Relaxed point defects in Co2Ge3S3 (R-3)

Each is one defect in a periodic cell, named by the atoms that it adds and removes. Nearby atoms may have rearranged, and its site needn't be the most stable one. Unless it was free, the lattice is the bulk crystal's, which may come from another functional.

S in place of one Co atom (Co15Ge24S25, charge -4, atomic moments summing to 0.9 μB), loosely relaxed in r2SCAN:
64
Lattice="-5.6518 -9.7892 0 -11.3036 0 0 0 -6.5261 -9.2514" pbc="T T T"
S -10.509 -14.813 -9.206
S -13.219 -12.843 -9.216
S -10.176 -11.494 -9.2
S -6.824 -11.331 -9.205
S -3.743 -10.024 -9.206
S -6.425 -8.02 -9.19
S -11.296 -6.529 -9.141
S -14.03 -15.615 -8.271
S -7.663 -14.154 -8.255
S -12.19 -9.411 -8.281
Co -2.852 -8.244 -8.154
Co -11.303 -13.053 -8.094
Co -5.68 -12.984 -8.144
Co -8.435 -8.127 -8.13
Ge -3.763 -11.882 -7.691
Ge -8.423 -10.36 -7.693
Ge -4.782 -7.128 -7.695
Ge -10.571 -7.968 -7.203
Ge -1.598 -6.524 -7.239
Ge -10.351 -5.018 -7.089
Ge -9.413 -13.187 -6.763
Ge -12.145 -11.374 -6.754
Ge -6.688 -4.845 -6.779
Ge -6.491 -12.468 -6.028
Ge -2.903 -9.177 -6.011
Ge -7.573 -7.72 -6.013
Co -14.137 -11.429 -5.625
Co -8.483 -11.413 -5.64
Co -5.647 -6.536 -5.638
S -10.485 -10.371 -5.47
S -3.747 -5.318 -5.465
S -8.36 -3.883 -5.464
S -4.833 -11.545 -4.581
S -7.587 -9.623 -4.58
S -12.488 -8.163 -4.567
S -4.543 -8.202 -4.577
S -9.315 -6.734 -4.575
S -12.135 -4.722 -4.593
S -13.257 -10.969 -3.624
S -6.486 -6.002 -3.633
S -2.88 -2.625 -3.64
Co -11.331 -9.8 -3.48
Co -5.654 -9.781 -3.47
Co -8.471 -4.923 -3.489
Co -2.821 -4.865 -3.496
Ge -10.503 -3.883 -3.152
Ge -9.421 -8.558 -3.133
Ge -14.01 -7.142 -3.145
Ge -4.802 -4.951 -2.363
Ge -7.554 -3.152 -2.356
Ge -4.613 -1.693 -2.369
Ge -15.124 -9.875 -2.059
Ge -6.487 -8.142 -2.067
Ge -0.965 -1.504 -2.017
Ge -12.143 -9.194 -1.424
Ge -8.569 -5.913 -1.414
Ge -13.203 -4.461 -1.438
Co -5.659 -3.263 -1.059
Co -8.53 -8.165 -1.012
Co -14.102 -8.093 -1.032
Co -11.273 -3.318 -1.029
S -4.798 -6.964 -0.881
S -9.296 -2.143 -0.879
S -2.867 -0.67 -0.883

S in place of one Ge atom (Co16Ge23S25, charge +2), relaxed in r2SCAN:
64
Lattice="-5.6518 -9.7892 0 -11.3036 0 0 0 -6.5261 -9.2514" pbc="T T T"
S -6.785 -11.375 -9.249
S -3.838 -9.902 -9.126
S -14.169 -15.669 -8.339
S -7.615 -14.223 -8.329
S -12.163 -9.278 -8.318
Co -5.675 -13.05 -8.183
Co -11.327 -13.033 -8.206
Co -2.843 -8.209 -8.199
Co -8.479 -8.14 -8.201
Ge -3.773 -11.849 -7.772
Ge -8.383 -10.387 -7.787
Ge -4.824 -7.086 -7.798
Ge -15.917 -14.727 -7.035
Ge -10.452 -8.22 -7.036
Ge -1.892 -6.423 -7.031
Ge -12.355 -14.627 -6.865
Ge -12.17 -11.351 -6.854
Ge -9.414 -13.155 -6.845
Ge -6.492 -12.449 -6.102
Ge -2.908 -9.192 -6.078
Ge -7.544 -7.716 -6.107
Co -14.145 -11.444 -5.689
Co -8.49 -11.394 -5.701
Co -11.302 -6.526 -5.723
Co -5.621 -6.508 -5.696
S -14.086 -13.688 -5.551
S -10.467 -10.309 -5.561
S -3.687 -5.342 -5.493
S -7.579 -9.592 -4.656
S -4.841 -11.55 -4.64
S -4.526 -8.199 -4.633
S -12.422 -8.106 -4.63
S -9.364 -6.709 -4.622
S -12.094 -4.754 -4.641
S -8.51 -12.383 -3.708
S -13.251 -10.963 -3.7
S -6.48 -5.994 -3.702
Co -11.326 -9.786 -3.563
Co -8.451 -4.918 -3.558
Co -5.649 -9.778 -3.543
Co -2.729 -4.854 -3.462
Ge -9.407 -8.58 -3.174
Ge -14.038 -7.168 -3.189
Ge -10.442 -3.855 -3.211
Ge -10.256 -11.444 -2.394
Ge -4.806 -4.987 -2.363
Ge -7.531 -3.16 -2.416
Ge -6.728 -11.369 -2.264
Ge -15.069 -9.898 -2.223
Ge -6.511 -8.095 -2.223
Ge -12.14 -9.188 -1.483
Ge -8.566 -5.929 -1.474
S -13.125 -4.502 -1.522
Co -8.494 -8.185 -1.07
Co -14.125 -8.107 -1.075
Co -11.367 -3.352 -1.124
Co -5.624 -3.25 -1.051
S -8.439 -10.42 -0.924
S -4.814 -7.042 -0.919
S -9.401 -2.114 -0.933
S -13.212 -6.35 -0.053
S -10.494 -8.288 -0.032
S -10.163 -4.956 -0.003
S -6.487 -1.475 -0.005

S in place of one Ge atom (Co16Ge23S25, charge -2), loosely relaxed in r2SCAN:
64
Lattice="-5.6518 -9.7892 0 -11.3036 0 0 0 -6.5261 -9.2514" pbc="T T T"
S -6.772 -11.333 -9.25
S -3.707 -9.952 -9.229
S -6.415 -8.003 -9.194
S -14.199 -15.676 -8.346
S -7.724 -14.004 -8.324
S -12.117 -9.474 -8.343
Co -11.319 -13.075 -8.176
Co -5.679 -12.993 -8.177
Co -2.663 -8.21 -8.191
Co -8.463 -8.143 -8.203
Ge -3.764 -11.82 -7.764
Ge -8.392 -10.391 -7.771
Ge -4.658 -7.052 -7.719
S -1.044 -6.692 -7.655
Ge -10.498 -8.204 -7.157
Ge -15.926 -14.694 -7.023
Ge -9.414 -13.154 -6.863
Ge -6.703 -4.863 -6.865
Ge -12.158 -11.429 -6.826
Ge -6.516 -12.467 -6.094
Ge -2.855 -9.154 -6.082
Ge -7.551 -7.734 -6.114
Co -14.146 -11.428 -5.685
Co -8.489 -11.39 -5.693
Co -11.248 -6.572 -5.718
Co -5.669 -6.532 -5.697
S -14.087 -13.685 -5.542
S -10.488 -10.371 -5.527
S -3.961 -5.11 -5.412
S -4.521 -8.185 -4.653
S -0.862 -4.773 -4.673
S -4.852 -11.55 -4.647
S -7.591 -9.594 -4.636
S -12.417 -8.1 -4.619
S -9.372 -6.719 -4.611
S -13.262 -10.956 -3.697
S -6.524 -6.031 -3.678
S -2.838 -2.602 -3.681
Co -8.474 -4.917 -3.55
Co -11.33 -9.79 -3.538
Co -5.649 -9.781 -3.536
Co -2.826 -4.855 -3.525
Ge -9.416 -8.588 -3.159
Ge -14.044 -7.113 -3.181
Ge -10.496 -3.899 -3.199
Ge -10.253 -11.452 -2.395
Ge -4.812 -4.952 -2.397
Ge -7.553 -3.155 -2.396
Ge -15.065 -9.894 -2.23
Ge -6.524 -8.106 -2.203
Ge -1.024 -1.593 -2.228
Ge -12.144 -9.204 -1.451
Ge -13.185 -4.493 -1.478
Ge -8.551 -5.918 -1.442
Co -8.509 -8.165 -1.075
Co -14.149 -8.134 -1.087
Co -11.276 -3.312 -1.099
Co -5.645 -3.24 -1.086
S -8.425 -10.425 -0.933
S -4.832 -7.047 -0.915
S -9.352 -2.101 -0.934
S -10.492 -8.29 -0.026
S -13.244 -6.346 -0.024
S -10.168 -4.97 -0.013

S in place of one Ge atom (Co16Ge23S25, charge +1, atomic moments summing to 0.9 μB), loosely relaxed in r2SCAN:
64
Lattice="-5.6518 -9.7892 0 -11.3036 0 0 0 -6.5261 -9.2514" pbc="T T T"
S -3.928 -9.883 -9.011
S -14.169 -15.659 -8.343
S -7.612 -14.222 -8.332
S -12.175 -9.284 -8.327
Co -11.32 -13.032 -8.21
Co -5.676 -13.049 -8.183
Co -2.844 -8.177 -8.165
Co -8.483 -8.137 -8.197
Ge -3.813 -11.798 -7.754
Ge -8.387 -10.389 -7.786
Ge -4.827 -7.077 -7.794
Ge -15.916 -14.722 -7.036
Ge -10.463 -8.229 -7.046
Ge -1.887 -6.416 -7.031
Ge -12.354 -14.622 -6.872
Ge -12.18 -11.35 -6.869
Ge -9.414 -13.155 -6.849
Ge -6.491 -12.453 -6.102
Ge -2.902 -9.181 -6.071
Ge -7.547 -7.712 -6.105
Co -14.144 -11.441 -5.686
Co -8.489 -11.398 -5.7
Co -11.294 -6.529 -5.73
Co -5.628 -6.504 -5.697
S -14.086 -13.686 -5.552
S -10.471 -10.319 -5.561
S -3.687 -5.343 -5.504
S -7.578 -9.599 -4.657
S -12.085 -4.759 -4.653
S -4.842 -11.552 -4.641
S -4.531 -8.199 -4.635
S -12.413 -8.108 -4.626
S -9.36 -6.715 -4.623
S -13.25 -10.962 -3.7
S -6.469 -5.987 -3.694
S -2.852 -2.613 -3.701
Co -11.317 -9.791 -3.559
Co -8.452 -4.921 -3.562
Co -5.652 -9.782 -3.541
Co -2.728 -4.884 -3.498
Ge -9.398 -8.593 -3.173
Ge -14.039 -7.171 -3.195
Ge -10.44 -3.863 -3.208
Ge -10.256 -11.463 -2.383
Ge -4.775 -4.954 -2.354
Ge -7.54 -3.16 -2.42
Ge -1.068 -1.599 -2.259
Ge -15.073 -9.897 -2.221
Ge -6.504 -8.092 -2.223
Ge -12.142 -9.192 -1.483
Ge -8.558 -5.931 -1.473
S -13.08 -4.569 -1.537
Co -8.49 -8.188 -1.075
Co -14.127 -8.11 -1.086
Co -11.326 -3.348 -1.131
Co -5.664 -3.244 -1.058
S -4.808 -7.033 -0.92
S -9.398 -2.111 -0.933
S -2.785 -0.65 -0.917
S -13.192 -6.321 -0.106
S -10.492 -8.285 -0.038
S -10.152 -4.953 -0.004
S -6.798 -4.85 -0.003
S -6.497 -1.464 -0.003

S in place of one Ge atom (Co16Ge23S25, charge -1, atomic moments summing to 1 μB), loosely relaxed in r2SCAN:
64
Lattice="-5.6518 -9.7892 0 -11.3036 0 0 0 -6.5261 -9.2514" pbc="T T T"
S -6.779 -11.379 -9.248
S -6.429 -8.017 -9.217
S -7.526 -14.297 -8.314
S -12.107 -9.325 -8.335
S -8.512 -5.899 -8.35
Co -11.298 -13.057 -8.166
Co -5.653 -13.043 -8.181
Co -8.449 -8.154 -8.196
Co -2.751 -8.142 -8.195
Ge -3.75 -11.825 -7.797
Ge -8.383 -10.408 -7.79
Ge -4.743 -7.087 -7.729
S -1.376 -6.453 -7.515
Ge -15.848 -14.691 -7.028
Ge -10.413 -8.266 -7.039
Ge -12.162 -11.365 -6.858
Ge -6.691 -4.858 -6.861
Ge -9.458 -13.183 -6.773
Ge -6.501 -12.472 -6.104
Ge -2.893 -9.138 -6.104
Ge -7.543 -7.747 -6.107
Co -11.28 -6.519 -5.776
Co -14.143 -11.416 -5.702
Co -8.479 -11.395 -5.7
Co -5.684 -6.532 -5.685
S -14.073 -13.676 -5.538
S -10.463 -10.322 -5.547
S -3.916 -5.185 -5.43
S -4.847 -11.544 -4.66
S -7.589 -9.601 -4.634
S -4.533 -8.188 -4.639
S -12.432 -8.088 -4.647
S -9.378 -6.711 -4.617
S -12.146 -4.763 -4.648
S -13.259 -10.95 -3.716
S -6.527 -6.031 -3.672
S -2.849 -2.614 -3.692
Co -11.329 -9.776 -3.557
Co -5.651 -9.786 -3.537
Co -8.481 -4.916 -3.545
Co -2.818 -4.865 -3.533
Ge -9.418 -8.578 -3.156
Ge -14.038 -7.12 -3.185
Ge -10.485 -3.869 -3.183
Ge -10.271 -11.463 -2.407
Ge -4.798 -4.963 -2.394
Ge -7.562 -3.149 -2.4
Ge -15.056 -9.894 -2.237
Ge -6.504 -8.103 -2.213
Ge -1.04 -1.591 -2.234
Ge -12.128 -9.197 -1.458
Ge -8.559 -5.93 -1.453
Ge -13.194 -4.48 -1.469
Co -8.48 -8.186 -1.056
Co -14.129 -8.138 -1.09
Co -11.279 -3.279 -1.086
Co -5.662 -3.268 -1.105
S -8.468 -10.437 -0.972
S -4.802 -7.054 -0.927
S -9.351 -2.094 -0.931
S -10.479 -8.29 -0.003
S -13.225 -6.347 -0.019
S -10.172 -4.956 -0.012
S -3.715 -3.468 -0.012
